Relaxed point defects in SiGe (Pnma)

Each is one defect in a periodic cell, named by the atoms that it adds and removes. Nearby atoms may have rearranged, and its site needn't be the most stable one. Unless it was free, the lattice is the bulk crystal's, which may come from another functional.

One Ge vacancy (Ge23Si24, charge +2), loosely relaxed in r2SCAN:
47
Lattice="6.4619 3.9041 6.766 6.4619 -3.9041 -6.766 0 7.8081 -6.766" pbc="T T T"
Ge 6.091 4.88 -10.688
Ge 6.89 2.899 -9.541
Ge 3.661 3.047 -7.358
Si 6.132 -1.004 -7.296
Si 6.072 2.94 -7.284
Ge 10.145 6.818 -7.349
Si 6.042 6.905 -7.253
Ge 3.587 7.337 -7.248
Si 6.925 -2.942 -6.185
Ge 9.261 0.777 -6.226
Si 6.852 0.96 -6.236
Ge 9.254 4.843 -6.191
Si 6.812 4.909 -6.226
Ge 2.798 5.064 -6.155
Si 3.51 8.748 -4.067
Si 3.61 0.981 -3.988
Ge 6.031 0.969 -3.974
Ge 12.473 4.884 -3.959
Ge 5.96 8.785 -3.977
Si 10.055 0.943 -3.95
Si 3.627 4.883 -3.883
Ge 6.037 4.882 -3.943
Si 10.06 4.884 -3.921
Si 10.112 8.823 -3.898
Si 9.305 -1.021 -2.875
Si 2.832 2.877 -2.879
Si 9.302 2.906 -2.866
Si 2.831 6.825 -2.865
Si 9.312 6.862 -2.859
Ge 6.87 -0.952 -2.753
Si 2.859 -0.918 -2.827
Ge 0.426 2.915 -2.826
Ge 6.872 2.91 -2.789
Ge 6.881 6.853 -2.812
Ge 3.625 2.502 -0.588
Ge 10.141 2.924 -0.61
Ge 3.678 6.766 -0.594
Si 6.059 2.875 -0.523
Si 6.089 6.832 -0.537
Si 6.136 10.743 -0.528
Si 6.816 4.849 0.522
Ge 9.253 4.91 0.523
Si 6.907 0.986 0.564
Ge 9.309 0.977 0.597
Si 6.852 8.781 0.551
Ge 6.011 4.873 2.798
Ge 6.888 2.917 3.936

One Ge vacancy (Ge23Si24, charge -2), loosely relaxed in r2SCAN:
47
Lattice="6.4619 3.9041 6.766 6.4619 -3.9041 -6.766 0 7.8081 -6.766" pbc="T T T"
Ge 5.985 4.885 -10.756
Ge 6.904 2.934 -9.588
Ge 10.172 6.814 -7.449
Ge 3.655 2.936 -7.349
Si 6.083 2.923 -7.319
Si 6.008 6.846 -7.302
Si 6.164 -1.049 -7.21
Ge 3.541 7.154 -7.058
Ge 9.298 0.968 -6.266
Si 6.871 0.974 -6.22
Ge 2.819 4.907 -6.172
Si 6.822 4.893 -6.236
Ge 9.253 4.887 -6.225
Si 7.179 -2.962 -6.102
Si 3.349 8.857 -4.665
Ge 5.85 8.809 -4.065
Ge 6.038 0.969 -3.955
Si 10.064 1.017 -3.952
Ge 6.007 4.863 -3.963
Si 10.071 4.881 -3.94
Ge 12.499 4.856 -3.944
Si 10.053 8.804 -3.881
Si 3.61 0.957 -3.849
Si 3.589 4.827 -3.847
Si 2.849 6.949 -3.079
Si 9.328 -1.051 -3.032
Si 9.266 6.828 -2.865
Ge 6.837 6.867 -2.851
Ge 6.907 -0.995 -2.781
Ge 6.896 2.923 -2.766
Si 9.319 2.937 -2.813
Si 2.841 -0.981 -2.713
Ge 0.461 2.902 -2.732
Si 2.879 2.856 -2.645
Ge 3.652 6.879 -0.727
Si 6.07 6.845 -0.57
Si 6.047 2.925 -0.505
Ge 10.199 2.933 -0.541
Si 6.134 10.783 -0.481
Ge 3.627 2.627 -0.22
Si 6.905 0.965 0.526
Si 6.84 4.883 0.542
Si 6.855 8.767 0.548
Ge 9.295 0.953 0.564
Ge 9.262 4.88 0.622
Ge 6.029 4.887 2.819
Ge 6.872 2.89 3.972

One Ge vacancy (Ge23Si24, charge -4), loosely relaxed in r2SCAN:
47
Lattice="6.4619 3.9041 6.766 6.4619 -3.9041 -6.766 0 7.8081 -6.766" pbc="T T T"
Ge 6.038 4.892 -10.819
Ge 6.913 2.96 -9.581
Ge 10.138 6.82 -7.426
Si 6.104 -1.046 -7.273
Si 6.09 2.928 -7.314
Ge 3.655 2.982 -7.329
Si 5.982 6.87 -7.299
Ge 3.489 7.362 -7.023
Ge 9.298 0.849 -6.256
Si 7.159 -2.939 -6.23
Si 6.858 0.955 -6.238
Si 6.822 4.912 -6.238
Ge 9.252 4.877 -6.203
Ge 2.839 5.025 -6.21
Si 3.484 8.747 -4.377
Si 10.049 0.94 -3.955
Ge 6.022 0.957 -3.976
Ge 6.007 4.874 -3.969
Ge 12.502 4.875 -3.964
Ge 5.946 8.797 -4.001
Si 3.582 0.962 -3.895
Si 3.571 4.86 -3.913
Si 10.066 4.877 -3.934
Si 10.083 8.833 -3.893
Si 9.34 -1.095 -2.947
Si 2.892 6.914 -2.922
Ge 6.903 -1.001 -2.778
Ge 0.455 2.919 -2.774
Ge 6.882 2.918 -2.778
Si 9.308 2.904 -2.848
Si 9.319 6.847 -2.843
Ge 6.887 6.853 -2.816
Si 2.896 -0.961 -2.679
Si 2.895 2.919 -2.73
Ge 10.15 2.931 -0.591
Ge 3.643 6.801 -0.628
Si 5.991 2.903 -0.536
Si 6.077 6.841 -0.544
Si 6.09 10.794 -0.51
Ge 3.52 2.492 -0.37
Si 6.888 0.981 0.541
Si 6.824 4.859 0.522
Si 6.86 8.804 0.535
Ge 9.287 0.964 0.595
Ge 9.25 4.888 0.595
Ge 6.029 4.866 2.802
Ge 6.915 2.898 3.987

One Ge vacancy (Ge23Si24, charge -3, atomic moments summing to 0.5 μB), loosely relaxed in r2SCAN:
47
Lattice="6.4619 3.9041 6.766 6.4619 -3.9041 -6.766 0 7.8081 -6.766" pbc="T T T"
Ge 6.002 4.888 -10.79
Ge 6.904 2.95 -9.584
Ge 10.144 6.82 -7.425
Si 6.087 2.919 -7.315
Ge 3.655 2.951 -7.342
Si 6 6.857 -7.314
Si 6.117 -1.052 -7.243
Ge 3.522 7.247 -7.07
Ge 9.3 0.907 -6.263
Si 7.136 -2.957 -6.169
Si 6.865 0.957 -6.228
Si 6.823 4.905 -6.246
Ge 9.251 4.884 -6.209
Ge 2.833 4.967 -6.211
Si 3.47 8.805 -4.413
Ge 6.025 0.958 -3.967
Si 10.055 0.981 -3.958
Ge 6.002 4.87 -3.976
Ge 12.507 4.865 -3.962
Ge 5.937 8.807 -4.027
Si 3.591 0.96 -3.871
Si 3.573 4.841 -3.898
Si 10.075 4.88 -3.936
Si 10.059 8.818 -3.89
Si 9.331 -1.053 -2.964
Si 2.868 6.916 -2.979
Si 9.295 6.837 -2.853
Ge 6.905 -1.002 -2.786
Ge 6.889 2.922 -2.781
Si 9.312 2.923 -2.84
Ge 6.866 6.854 -2.826
Si 2.869 -0.978 -2.704
Ge 0.458 2.91 -2.75
Si 2.89 2.894 -2.693
Ge 3.644 6.842 -0.664
Ge 10.16 2.935 -0.575
Si 6.071 6.842 -0.552
Si 6.022 2.92 -0.532
Si 6.095 10.79 -0.5
Ge 3.581 2.563 -0.303
Si 6.892 0.975 0.522
Si 6.837 4.868 0.53
Si 6.861 8.791 0.532
Ge 9.29 0.962 0.58
Ge 9.259 4.885 0.61
Ge 6.027 4.876 2.808
Ge 6.898 2.904 3.986

One Si vacancy (Ge24Si23, charge -2), loosely relaxed in r2SCAN:
47
Lattice="6.4619 3.9041 6.766 6.4619 -3.9041 -6.766 0 7.8081 -6.766" pbc="T T T"
Ge 6.082 4.908 -11.403
Ge 6.873 3.044 -9.754
Ge 3.673 2.938 -7.375
Si 6.09 2.972 -7.419
Si 6.058 6.82 -7.388
Ge 10.197 6.827 -7.349
Ge 3.651 6.906 -7.315
Si 6.184 -1.173 -6.949
Si 6.838 1.003 -6.275
Si 6.841 4.891 -6.256
Ge 9.26 0.981 -6.197
Ge 2.791 4.888 -6.204
Ge 9.265 4.884 -6.19
Ge 6.05 1.011 -3.975
Ge 6.024 4.879 -3.978
Si 3.583 8.798 -4.034
Si 10.132 8.797 -3.992
Si 3.62 0.992 -3.902
Si 10.076 0.977 -3.916
Ge 12.521 4.814 -3.875
Si 3.597 4.873 -3.928
Si 10.099 4.868 -3.918
Ge 5.996 8.819 -3.933
Ge 6.863 -1.082 -2.953
Si 9.298 -0.993 -2.861
Si 9.329 6.844 -2.884
Si 2.833 6.856 -2.9
Si 2.857 -0.996 -2.844
Si 2.851 2.928 -2.793
Ge 6.929 2.937 -2.77
Si 9.35 2.926 -2.799
Ge 6.905 6.832 -2.813
Ge 0.437 2.853 -2.581
Ge 3.661 6.843 -0.617
Ge 3.665 2.875 -0.522
Si 6.069 2.942 -0.511
Ge 10.215 2.917 -0.525
Si 6.085 6.822 -0.529
Si 6.167 10.914 -0.223
Ge 2.378 0.984 0.52
Si 6.815 0.958 0.527
Ge 9.196 0.956 0.547
Si 6.856 4.873 0.594
Ge 9.276 4.882 0.588
Si 6.828 8.76 0.572
Ge 6.04 4.863 2.882
Ge 6.895 2.931 4.14

One Si vacancy (Ge24Si23, charge -4), loosely relaxed in r2SCAN:
47
Lattice="6.4619 3.9041 6.766 6.4619 -3.9041 -6.766 0 7.8081 -6.766" pbc="T T T"
Ge 6.188 4.858 -11.408
Ge 6.836 3.065 -9.654
Ge 3.674 2.943 -7.359
Si 6.075 6.828 -7.369
Ge 10.204 6.85 -7.358
Si 6.109 2.915 -7.345
Ge 3.659 6.918 -7.324
Si 6.191 -1.257 -7.072
Si 6.805 0.912 -6.266
Ge 9.245 0.962 -6.196
Ge 2.782 4.912 -6.199
Si 6.832 4.882 -6.238
Ge 9.264 4.903 -6.185
Ge 6.053 0.941 -3.969
Ge 6.022 4.883 -3.968
Si 3.599 8.785 -4.009
Si 10.175 8.792 -3.977
Si 3.613 0.971 -3.915
Si 10.07 0.959 -3.924
Si 3.586 4.883 -3.921
Si 10.092 4.874 -3.922
Ge 12.528 4.871 -3.93
Ge 6.017 8.822 -3.944
Ge 6.845 -1.14 -2.896
Si 2.82 6.861 -2.858
Si 9.333 6.861 -2.869
Si 2.852 -1.009 -2.839
Si 9.293 -1.002 -2.836
Si 2.838 2.924 -2.813
Ge 6.897 2.917 -2.787
Si 9.325 2.923 -2.82
Ge 6.902 6.843 -2.791
Ge 0.4 2.922 -2.651
Ge 10.209 2.916 -0.57
Ge 3.658 6.836 -0.599
Ge 3.651 2.857 -0.547
Si 6.066 2.933 -0.528
Si 6.093 6.858 -0.518
Si 6.188 11.041 -0.283
Si 6.824 0.959 0.543
Si 6.804 8.866 0.533
Ge 2.427 0.979 0.577
Ge 9.22 0.973 0.575
Si 6.843 4.887 0.575
Ge 9.267 4.876 0.577
Ge 6.05 4.867 2.86
Ge 6.876 2.921 4.139

One Si vacancy (Ge24Si23, charge -3, atomic moments summing to 0.5 μB), loosely relaxed in r2SCAN:
47
Lattice="6.4619 3.9041 6.766 6.4619 -3.9041 -6.766 0 7.8081 -6.766" pbc="T T T"
Ge 6.135 4.889 -11.413
Ge 6.859 3.055 -9.709
Ge 3.673 2.94 -7.369
Si 6.1 2.95 -7.387
Si 6.065 6.827 -7.38
Ge 10.199 6.836 -7.358
Ge 3.653 6.913 -7.321
Si 6.183 -1.196 -7.004
Si 6.824 0.97 -6.266
Ge 9.255 0.973 -6.193
Ge 2.788 4.898 -6.202
Si 6.837 4.89 -6.248
Ge 9.265 4.893 -6.19
Ge 6.049 0.978 -3.969
Ge 6.025 4.882 -3.973
Si 3.591 8.792 -4.026
Si 10.155 8.794 -3.987
Si 3.615 0.983 -3.909
Si 10.073 0.968 -3.917
Ge 12.525 4.839 -3.899
Si 3.593 4.879 -3.925
Si 10.095 4.872 -3.923
Ge 6.007 8.819 -3.94
Ge 6.852 -1.111 -2.924
Si 2.831 6.86 -2.879
Si 9.331 6.853 -2.878
Si 2.856 -1.003 -2.842
Si 9.295 -1 -2.849
Si 2.846 2.928 -2.802
Ge 6.911 2.929 -2.777
Si 9.336 2.927 -2.811
Ge 6.903 6.838 -2.801
Ge 0.42 2.885 -2.609
Ge 3.661 6.838 -0.608
Ge 3.658 2.868 -0.534
Si 6.067 2.936 -0.518
Ge 10.207 2.918 -0.549
Si 6.091 6.831 -0.522
Si 6.174 10.957 -0.258
Ge 2.398 0.983 0.547
Si 6.821 0.957 0.535
Ge 9.21 0.963 0.559
Si 6.848 4.875 0.59
Ge 9.271 4.881 0.583
Si 6.818 8.801 0.555
Ge 6.045 4.862 2.878
Ge 6.887 2.92 4.14

One interstitial Ge atom (Ge25Si24, charge -2), loosely relaxed in r2SCAN:
49
Lattice="6.4619 3.9041 6.766 6.4619 -3.9041 -6.766 0 7.8081 -6.766" pbc="T T T"
Ge 5.975 4.869 -10.723
Ge 6.924 2.979 -9.51
Ge 3.704 6.783 -7.394
Ge 3.675 2.815 -7.301
Si 6.074 2.945 -7.268
Ge 10.087 6.789 -7.328
Si 6.091 6.873 -7.27
Si 6.068 -0.916 -7.226
Si 6.84 -2.918 -6.222
Ge 2.834 4.82 -6.218
Si 6.808 4.902 -6.171
Si 6.819 1.023 -6.141
Ge 9.238 0.977 -6.065
Ge 9.218 4.879 -6.111
Ge 2.359 7.634 -5.366
Si 3.6 5.054 -3.969
Ge 5.968 1.013 -3.883
Ge 5.999 4.925 -3.918
Si 10.073 4.893 -3.874
Ge 12.498 4.936 -3.918
Si 10.042 8.695 -3.894
Ge 6.053 8.814 -3.902
Si 3.56 1.038 -3.77
Si 10.072 0.987 -3.827
Si 3.662 8.82 -3.786
Si 2.87 -1.036 -2.865
Si 2.887 3.143 -2.907
Ge 6.859 -0.969 -2.782
Si 9.281 -0.959 -2.804
Si 9.309 2.947 -2.774
Si 9.3 6.797 -2.769
Ge 0.463 2.992 -2.721
Ge 6.886 2.96 -2.741
Ge 6.89 6.849 -2.726
Si 2.892 6.882 -2.684
Ge 2.307 1.13 -1.031
Ge 3.684 3.058 -0.624
Ge 10.122 2.918 -0.51
Si 6.073 2.965 -0.482
Si 6.081 6.862 -0.455
Si 6.04 10.739 -0.506
Ge 3.669 6.818 -0.437
Ge 9.258 0.937 0.612
Si 6.836 1.007 0.592
Si 6.84 4.909 0.614
Si 6.873 8.824 0.597
Ge 9.251 4.838 0.709
Ge 6.032 4.925 2.872
Ge 6.929 2.971 4.032

One interstitial Ge atom (Ge25Si24, charge -4), relaxed in r2SCAN:
49
Lattice="6.4619 3.9041 6.766 6.4619 -3.9041 -6.766 0 7.8081 -6.766" pbc="T T T"
Ge 6.025 4.865 -10.733
Ge 6.783 2.87 -9.498
Ge 10.145 6.842 -7.413
Ge 3.694 6.906 -7.419
Si 6.095 -0.96 -7.306
Ge 3.636 3.002 -7.335
Si 6.109 6.814 -7.339
Si 6.025 2.93 -7.231
Si 6.887 -2.88 -6.217
Si 6.802 0.979 -6.179
Si 6.837 4.883 -6.219
Ge 9.253 4.896 -6.197
Ge 2.763 4.999 -6.232
Ge 9.227 0.926 -6.113
Si 3.601 0.979 -3.974
Si 3.585 4.908 -4.008
Ge 5.998 4.905 -3.97
Ge 12.424 4.882 -4.012
Ge 5.947 8.651 -3.957
Si 10.058 8.826 -3.964
Ge 6.022 1 -3.918
Si 10.039 4.957 -3.94
Si 9.99 1.015 -3.818
Si 3.517 8.387 -3.77
Si 2.751 2.974 -3.112
Si 9.407 -1.111 -2.947
Si 2.842 -0.934 -2.891
Si 9.232 3.055 -2.885
Ge 6.961 -0.992 -2.834
Ge 0.401 2.975 -2.828
Si 9.329 6.88 -2.843
Ge 6.849 2.99 -2.727
Si 2.695 6.568 -2.669
Ge 6.93 6.795 -2.724
Ge 3.511 2.93 -0.852
Ge 10.109 2.963 -0.649
Si 5.931 2.954 -0.461
Ge 3.66 6.778 -0.501
Si 6.078 6.848 -0.501
Si 6.108 10.787 -0.531
Si 6.782 0.962 0.526
Ge 9.222 1.002 0.527
Si 6.822 8.841 0.516
Si 6.782 4.908 0.559
Ge 9.216 4.91 0.553
Ge 2.858 1.01 0.665
Ge 4.579 2.754 1.767
Ge 5.963 4.876 2.824
Ge 6.885 2.879 3.963

One interstitial Ge atom (Ge25Si24, charge +1, atomic moments summing to 0.4 μB), relaxed in r2SCAN:
49
Lattice="6.4619 3.9041 6.766 6.4619 -3.9041 -6.766 0 7.8081 -6.766" pbc="T T T"
Ge 6.029 4.912 -10.742
Ge 6.895 2.952 -9.598
Ge 3.619 6.853 -7.484
Ge 3.681 2.937 -7.384
Ge 10.125 6.859 -7.38
Si 6.083 -0.943 -7.322
Si 6.085 2.932 -7.347
Si 6.081 6.851 -7.333
Si 6.852 4.871 -6.256
Si 6.828 -2.894 -6.225
Si 6.849 1.001 -6.248
Ge 9.252 0.998 -6.189
Ge 2.79 4.87 -6.202
Ge 9.265 4.908 -6.205
Ge 4.781 6.846 -5.064
Si 3.619 1 -3.967
Ge 6.025 0.996 -4.009
Si 10.074 4.913 -3.952
Ge 12.488 4.906 -3.991
Si 10.08 8.794 -3.963
Si 10.071 1.031 -3.947
Si 3.589 4.834 -3.886
Ge 6.067 4.797 -3.946
Si 3.586 8.856 -3.889
Ge 6.05 8.89 -3.935
Si 2.816 -0.957 -2.96
Si 9.298 -0.878 -2.854
Si 9.33 2.969 -2.854
Si 9.319 6.86 -2.868
Ge 6.907 -0.932 -2.832
Si 2.823 2.876 -2.826
Ge 6.931 2.867 -2.758
Ge 0.425 2.957 -2.807
Si 2.856 6.847 -2.838
Ge 6.905 6.849 -2.792
Ge 3.67 2.957 -0.592
Ge 10.139 2.966 -0.606
Ge 3.669 6.847 -0.59
Si 6.074 6.848 -0.551
Si 6.074 2.957 -0.538
Si 6.075 10.772 -0.543
Si 6.852 1.016 0.534
Si 6.849 4.907 0.528
Si 6.835 8.81 0.522
Ge 2.78 1.016 0.571
Ge 9.267 1.006 0.551
Ge 9.256 4.909 0.557
Ge 6.011 4.937 2.767
Ge 6.894 3.037 3.981

One interstitial Ge atom (Ge25Si24, charge -1, atomic moments summing to 0.4 μB), loosely relaxed in r2SCAN:
49
Lattice="6.4619 3.9041 6.766 6.4619 -3.9041 -6.766 0 7.8081 -6.766" pbc="T T T"
Ge 5.982 4.889 -10.682
Ge 6.928 2.968 -9.506
Ge 3.707 6.771 -7.378
Ge 3.678 2.862 -7.316
Si 6.079 2.943 -7.264
Ge 10.08 6.792 -7.319
Si 6.101 6.868 -7.262
Si 6.067 -0.924 -7.246
Si 6.776 -2.931 -6.198
Si 6.835 1.01 -6.155
Ge 2.808 4.83 -6.184
Si 6.826 4.894 -6.167
Ge 9.245 0.965 -6.071
Ge 9.233 4.868 -6.111
Ge 2.322 7.623 -5.355
Ge 5.994 1.013 -3.905
Ge 6.012 4.919 -3.918
Si 10.079 4.905 -3.874
Ge 12.504 4.927 -3.918
Si 3.61 5.011 -3.94
Ge 6.045 8.811 -3.911
Si 10.038 8.759 -3.892
Si 3.586 1.045 -3.85
Si 10.075 0.989 -3.835
Si 3.654 8.805 -3.78
Si 2.885 3.094 -2.876
Si 2.843 -0.968 -2.847
Ge 6.872 -0.953 -2.772
Si 9.283 -0.958 -2.798
Si 9.312 2.954 -2.787
Si 9.302 6.832 -2.784
Ge 0.463 2.979 -2.735
Ge 6.894 2.958 -2.749
Si 2.894 6.866 -2.675
Ge 6.891 6.853 -2.733
Ge 2.276 1.114 -0.951
Ge 3.698 3.035 -0.6
Ge 10.121 2.927 -0.53
Si 6.089 2.956 -0.492
Si 6.086 6.855 -0.467
Si 6.023 10.732 -0.513
Ge 3.678 6.805 -0.44
Si 6.845 1.007 0.596
Ge 9.259 0.953 0.614
Si 6.845 4.906 0.603
Si 6.858 8.82 0.592
Ge 9.252 4.866 0.657
Ge 6.032 4.922 2.858
Ge 6.906 2.97 4.023

One interstitial Ge atom (Ge25Si24, charge -3, atomic moments summing to 0.4 μB), loosely relaxed in r2SCAN:
49
Lattice="6.4619 3.9041 6.766 6.4619 -3.9041 -6.766 0 7.8081 -6.766" pbc="T T T"
Ge 6.017 4.872 -10.738
Ge 6.825 2.884 -9.53
Ge 10.127 6.843 -7.409
Ge 3.675 6.88 -7.415
Si 6.071 -0.958 -7.307
Si 6.045 2.929 -7.265
Ge 3.652 2.98 -7.346
Si 6.09 6.816 -7.345
Si 6.853 -2.889 -6.225
Si 6.792 0.981 -6.192
Si 6.834 4.883 -6.23
Ge 9.252 4.894 -6.207
Ge 2.768 4.957 -6.23
Ge 9.212 0.961 -6.133
Si 3.592 0.975 -3.956
Si 3.593 4.88 -4.009
Ge 6.004 4.874 -3.984
Si 10.048 4.948 -3.951
Ge 12.437 4.881 -4.004
Si 10.053 8.813 -3.96
Ge 6.015 0.997 -3.931
Ge 5.995 8.633 -3.919
Si 9.987 1.051 -3.835
Si 3.55 8.502 -3.794
Si 2.753 2.965 -3.059
Si 9.378 -1.05 -2.937
Si 2.833 -0.95 -2.894
Si 9.231 3.066 -2.87
Ge 6.936 -0.983 -2.839
Ge 0.406 2.988 -2.811
Si 9.335 6.857 -2.844
Ge 6.852 2.974 -2.736
Si 2.753 6.622 -2.742
Ge 6.944 6.737 -2.718
Ge 3.534 2.94 -0.789
Ge 10.093 2.962 -0.632
Si 5.96 2.936 -0.456
Ge 3.654 6.798 -0.545
Si 6.071 6.827 -0.503
Si 6.085 10.766 -0.525
Si 6.78 0.953 0.543
Ge 9.218 0.999 0.538
Si 6.821 8.811 0.522
Ge 2.823 0.998 0.631
Si 6.796 4.896 0.581
Ge 9.225 4.911 0.567
Ge 4.569 2.797 1.793
Ge 5.968 4.894 2.847
Ge 6.865 2.882 3.976

One interstitial Si atom (Ge24Si25, charge +2), loosely relaxed in r2SCAN:
49
Lattice="6.4619 3.9041 6.766 6.4619 -3.9041 -6.766 0 7.8081 -6.766" pbc="T T T"
Ge 6.051 4.872 -10.648
Ge 6.915 2.917 -9.505
Ge 3.695 2.933 -7.315
Si 6.095 2.933 -7.259
Ge 3.696 6.821 -7.265
Si 6.114 6.835 -7.266
Ge 10.148 6.824 -7.299
Si 6.093 -0.955 -7.246
Si 6.849 0.993 -6.17
Si 6.863 4.877 -6.181
Si 6.879 -2.926 -6.132
Ge 9.252 1.004 -6.118
Ge 2.794 4.856 -6.139
Ge 9.273 4.871 -6.134
Ge 12.474 4.943 -3.967
Ge 6.041 8.718 -3.954
Si 3.636 0.981 -3.915
Ge 6.047 0.982 -3.913
Si 10.077 0.983 -3.867
Si 3.666 4.947 -3.919
Ge 6.064 4.878 -3.933
Si 10.072 4.868 -3.883
Si 10.114 8.711 -3.913
Si 3.639 8.788 -3.825
Si 2.889 -1.054 -2.839
Ge 6.913 -0.967 -2.752
Si 9.323 -0.959 -2.779
Si 9.323 2.931 -2.783
Ge 0.404 2.996 -2.78
Si 2.884 3.01 -2.827
Si 2.858 6.825 -2.782
Si 9.327 6.812 -2.787
Ge 6.91 2.932 -2.748
Ge 6.917 6.814 -2.742
Ge 1.861 0.973 -1.644
Si 6.107 2.921 -0.496
Ge 10.146 2.931 -0.535
Ge 3.691 2.954 -0.495
Ge 3.685 6.832 -0.539
Si 6.086 6.832 -0.504
Si 6.095 10.725 -0.487
Si 6.869 0.973 0.579
Ge 9.274 0.977 0.618
Si 6.85 4.89 0.577
Ge 9.256 4.893 0.612
Si 6.858 8.774 0.574
Si 2.862 0.978 0.734
Ge 6.025 4.885 2.818
Ge 6.866 2.87 3.981

One interstitial Si atom (Ge24Si25, charge -2), loosely relaxed in r2SCAN:
49
Lattice="6.4619 3.9041 6.766 6.4619 -3.9041 -6.766 0 7.8081 -6.766" pbc="T T T"
Ge 5.986 4.862 -10.733
Ge 6.94 2.969 -9.545
Ge 3.712 6.809 -7.39
Ge 10.108 6.801 -7.362
Ge 3.689 2.827 -7.342
Si 6.092 2.938 -7.302
Si 6.107 6.877 -7.292
Si 6.117 -0.95 -7.243
Ge 2.844 4.827 -6.251
Si 6.896 -2.957 -6.204
Si 6.845 1.014 -6.179
Si 6.832 4.896 -6.209
Ge 9.244 4.877 -6.164
Ge 9.262 0.994 -6.115
Si 2.41 7.691 -5.422
Ge 6.024 4.916 -3.954
Ge 12.518 4.925 -3.951
Si 3.624 5.041 -4.013
Ge 6 1.009 -3.92
Si 10.094 0.993 -3.878
Si 10.092 4.892 -3.922
Si 10.053 8.714 -3.92
Si 3.661 8.835 -3.864
Ge 6.064 8.816 -3.932
Si 3.592 1.039 -3.821
Si 2.886 -1.012 -2.874
Si 2.912 3.133 -2.946
Ge 6.876 -0.972 -2.805
Si 9.301 -0.949 -2.845
Si 9.339 2.949 -2.812
Ge 6.916 2.955 -2.773
Ge 6.908 6.846 -2.765
Si 9.318 6.799 -2.815
Si 2.899 6.885 -2.777
Ge 0.49 2.985 -2.749
Ge 2.335 1.136 -1.041
Ge 3.709 3.067 -0.665
Ge 10.16 2.919 -0.548
Si 6.096 2.962 -0.518
Ge 3.686 6.823 -0.516
Si 6.1 6.855 -0.496
Si 6.062 10.736 -0.529
Si 6.858 1.009 0.566
Ge 9.277 0.951 0.581
Si 6.865 4.905 0.578
Si 6.888 8.816 0.563
Ge 9.276 4.839 0.663
Ge 6.057 4.921 2.839
Ge 6.948 2.971 4.008

One interstitial Si atom (Ge24Si25, charge -4), loosely relaxed in r2SCAN:
49
Lattice="6.4619 3.9041 6.766 6.4619 -3.9041 -6.766 0 7.8081 -6.766" pbc="T T T"
Ge 5.971 4.84 -10.707
Ge 6.88 2.923 -9.507
Ge 10 6.815 -7.475
Si 6.123 6.926 -7.363
Ge 3.561 3.002 -7.34
Si 5.966 2.993 -7.295
Si 6.55 -0.992 -7.135
Si 6.758 -3.119 -6.197
Si 6.852 1.153 -6.159
Si 6.767 4.931 -6.247
Ge 9.192 4.903 -6.2
Ge 2.761 5.053 -6.229
Ge 9.231 1.141 -6.017
Ge 2.436 7.617 -5.777
Si 3.512 0.995 -4.098
Ge 5.942 1.029 -3.982
Si 3.555 4.882 -3.955
Ge 5.972 4.892 -3.977
Ge 5.973 8.797 -4.028
Si 10.002 4.92 -3.91
Ge 12.439 4.873 -3.922
Si 3.536 8.726 -3.948
Si 10.031 8.808 -3.912
Si 10.08 1.119 -3.836
Si 9.268 -0.958 -3.076
Si 2.881 2.934 -2.965
Ge 6.889 -0.953 -2.887
Si 2.799 -0.917 -2.913
Ge 6.932 2.95 -2.814
Si 2.847 6.793 -2.768
Ge 6.838 6.856 -2.793
Si 9.252 6.88 -2.839
Ge 0.501 2.961 -2.734
Si 9.325 2.996 -2.729
Ge 3.872 -0.132 -0.934
Ge 3.864 2.345 -0.892
Si 6.133 2.951 -0.554
Ge 10.355 2.967 -0.551
Ge 3.639 6.834 -0.55
Si 6.039 6.832 -0.501
Si 5.923 10.597 -0.509
Ge 9.214 4.866 0.446
Si 6.945 1.025 0.523
Ge 9.349 1.023 0.549
Si 6.816 4.887 0.585
Si 6.833 8.731 0.603
Si 2.289 2.684 0.806
Ge 6.024 4.922 2.874
Ge 6.841 2.911 4.024

One interstitial Si atom (Ge24Si25, charge +1, atomic moments summing to 0.4 μB), relaxed in r2SCAN:
49
Lattice="6.4619 3.9041 6.766 6.4619 -3.9041 -6.766 0 7.8081 -6.766" pbc="T T T"
Ge 6.031 4.862 -10.668
Ge 6.915 2.931 -9.496
Ge 3.688 2.934 -7.315
Si 6.092 2.931 -7.256
Ge 3.685 6.847 -7.279
Si 6.107 6.834 -7.27
Ge 10.149 6.825 -7.295
Si 6.104 -0.951 -7.242
Si 6.856 0.998 -6.16
Si 6.858 4.876 -6.181
Si 6.904 -2.92 -6.149
Ge 9.255 0.994 -6.122
Ge 2.806 4.876 -6.14
Ge 9.268 4.868 -6.134
Ge 12.477 4.952 -3.968
Si 3.631 0.984 -3.902
Ge 6.053 0.975 -3.907
Si 10.074 0.973 -3.871
Ge 6.059 4.876 -3.928
Si 10.074 4.861 -3.881
Si 3.66 4.956 -3.908
Ge 6.045 8.716 -3.947
Si 10.103 8.706 -3.887
Si 3.65 8.788 -3.835
Si 2.894 -1.029 -2.846
Ge 6.911 -0.985 -2.754
Si 9.325 -0.971 -2.783
Si 9.331 2.92 -2.78
Ge 0.415 3.014 -2.785
Si 2.895 2.997 -2.847
Si 2.861 6.841 -2.783
Si 9.327 6.8 -2.791
Ge 6.915 2.926 -2.742
Ge 6.924 6.808 -2.741
Ge 1.784 0.985 -1.656
Ge 3.678 2.937 -0.506
Si 6.101 2.923 -0.491
Ge 10.15 2.923 -0.528
Ge 3.685 6.829 -0.54
Si 6.092 6.83 -0.5
Si 6.104 10.73 -0.494
Si 6.872 0.97 0.58
Ge 9.28 0.97 0.637
Si 6.859 4.888 0.58
Ge 9.268 4.889 0.618
Si 6.865 8.778 0.572
Si 2.832 0.984 0.731
Ge 6.028 4.887 2.823
Ge 6.89 2.865 3.973
